Relaxed surfaces of Hf2N2S (P-3m1)

Miller indices refer to the conventional cell with roughly a = 3.6 Å, c = 6.4 Å. A slab's termination, or an adsorbate's site, needn't be the most stable one. Unless it was free, the lattice is the bulk crystal's, which may come from another functional.

A (0001) slab (8 Hf, 8 N and 4 S atoms), relaxed in r2SCAN:
20
Lattice="3.5789 0 0 0 6.1988 0 0 0 27.8359" pbc="T T F"
S 0 0.138 7.691
Hf 1.789 5.316 9.284
Hf 0 1.989 9.529
N 0 4.04 9.654
N 1.789 1.097 9.953
N 1.789 5.164 11.494
N 0 2.069 11.657
Hf 0 4.145 11.923
Hf 1.789 1.02 12.093
S 1.789 3.149 13.926
S 0 6.149 13.909
Hf 0 2.079 15.743
Hf 1.789 5.153 15.913
N 1.789 1.03 16.179
N 0 4.134 16.342
N 0 2.002 17.883
N 1.789 5.258 18.182
Hf 1.789 1.11 18.307
Hf 0 3.982 18.552
S 1.789 2.961 20.145

A (0001) slab (4 Hf, 4 N and 2 S atoms), relaxed in r2SCAN:
10
Lattice="3.5789 0 0 -1.7894 3.0994 0 0 0 26.1134" pbc="T T F"
N 0 2.066 7.434
Hf 1.789 1.033 7.957
S 0 0 9.845
Hf 0 2.066 11.753
N 1.789 1.033 12.195
N 0 2.066 13.918
Hf 1.789 1.033 14.361
S 0 0 16.269
Hf 0 2.066 18.156
N 1.789 1.033 18.68

A (01-11) slab (12 Hf, 12 N and 6 S atoms), relaxed in r2SCAN:
30
Lattice="3.5789 0 0 -1.7894 7.1271 0 0 0 30.6342" pbc="T T F"
N 1.789 3.89 7.56
S 0 0.067 8.131
Hf 0 4.735 8.226
Hf 1.789 2.086 8.566
N 0 2.92 9.3
N 0 5.44 10.239
Hf 1.789 6.298 10.973
S 1.789 1.314 11.162
Hf 0 3.513 11.288
N 1.789 4.37 11.973
N 1.789 6.8 13.063
Hf 1.789 0.515 13.809
S 0 2.696 13.925
Hf 1.789 4.869 14.026
N 0 5.71 14.766
N 1.789 1.03 15.868
Hf 0 1.87 16.608
S 1.789 4.043 16.709
Hf 0 6.224 16.825
N 1.789 7.066 17.572
N 0 2.369 18.662
Hf 1.789 3.226 19.346
S 0 5.425 19.472
Hf 0 0.441 19.661
N 1.789 1.299 20.395
N 1.789 3.819 21.334
Hf 0 4.653 22.068
Hf 1.789 2.005 22.408
S 1.789 6.672 22.503
N 0 2.849 23.074

A (01-12) slab (24 Hf, 24 N and 12 S atoms), relaxed in r2SCAN:
60
Lattice="7.1577 0 0 0 8.9227 0 0 0 28.376" pbc="T T F"
S 0 8.365 7.471
N 0 5.268 7.779
N 3.579 5.678 7.81
Hf 1.674 6.479 8.165
Hf 5.484 6.479 8.165
Hf 3.579 4.228 9.327
Hf 0 4.073 9.371
S 1.839 2.133 9.527
S 5.319 2.133 9.527
N 1.766 5.172 9.789
N 5.392 5.172 9.789
N 1.871 7.886 9.815
N 5.287 7.886 9.815
Hf 0 8.903 10.093
Hf 3.579 0.015 10.354
Hf 1.795 6.413 11.442
Hf 5.362 6.413 11.442
N 0 7.423 11.734
N 3.579 7.459 11.872
N 0 1.164 11.973
S 3.579 4.295 12.023
N 3.579 1.216 12.091
S 0 4.282 12.083
Hf 1.762 2.216 12.51
Hf 5.396 2.216 12.51
Hf 0 8.576 13.531
Hf 3.579 8.6 13.622
N 1.766 0.684 14.012
N 5.392 0.684 14.012
S 1.771 6.46 14.188
S 5.387 6.46 14.188
N 1.766 3.313 14.364
N 5.392 3.313 14.364
Hf 0 4.343 14.845
Hf 3.579 4.319 14.754
Hf 1.762 1.781 15.866
Hf 5.396 1.781 15.866
N 3.579 2.781 16.284
S 0 8.638 16.293
N 0 2.833 16.403
S 3.579 8.624 16.353
N 3.579 5.46 16.504
N 0 5.496 16.642
Hf 1.795 6.506 16.934
Hf 5.362 6.506 16.934
Hf 3.579 3.982 18.022
Hf 0 4.017 18.283
N 1.871 5.034 18.561
N 5.287 5.034 18.561
N 1.766 7.747 18.587
N 5.392 7.747 18.587
S 1.839 1.863 18.849
S 5.319 1.863 18.849
Hf 3.579 8.691 19.049
Hf 0 8.847 19.005
Hf 1.674 6.44 20.211
Hf 5.484 6.44 20.211
N 3.579 7.241 20.566
N 0 7.651 20.597
S 0 4.555 20.905
